Relaxed point defects in LaNi4Rh (Cmmm)

Each is one defect in a periodic cell, named by the atoms that it adds and removes. Nearby atoms may have rearranged, and its site needn't be the most stable one. Unless it was free, the lattice is the bulk crystal's, which may come from another functional.

One interstitial H atom (HLa2Ni8Rh2, net moment 3.9 μB), relaxed in r2SCAN with the lattice free:
13
Lattice="4.9168 0 0 -7.3752 -4.5552 3.977 7.3751 -4.5553 -3.977" pbc="T T T"
Ni 6.091 -2.336 -1.964
Ni 8.55 -2.336 -1.964
Rh 4.862 -4.613 -1.938
Ni 2.404 -7.547 0.025
Ni 4.862 -6.341 0.025
La 2.404 -4.613 0.025
H 4.862 -4.613 0.025
Ni 4.862 -2.886 0.025
Ni 2.404 -1.68 0.025
La 4.862 -0.058 0.025
Rh -0.055 -4.613 1.987
Ni -1.284 -2.336 2.013
Ni 1.175 -2.336 2.013
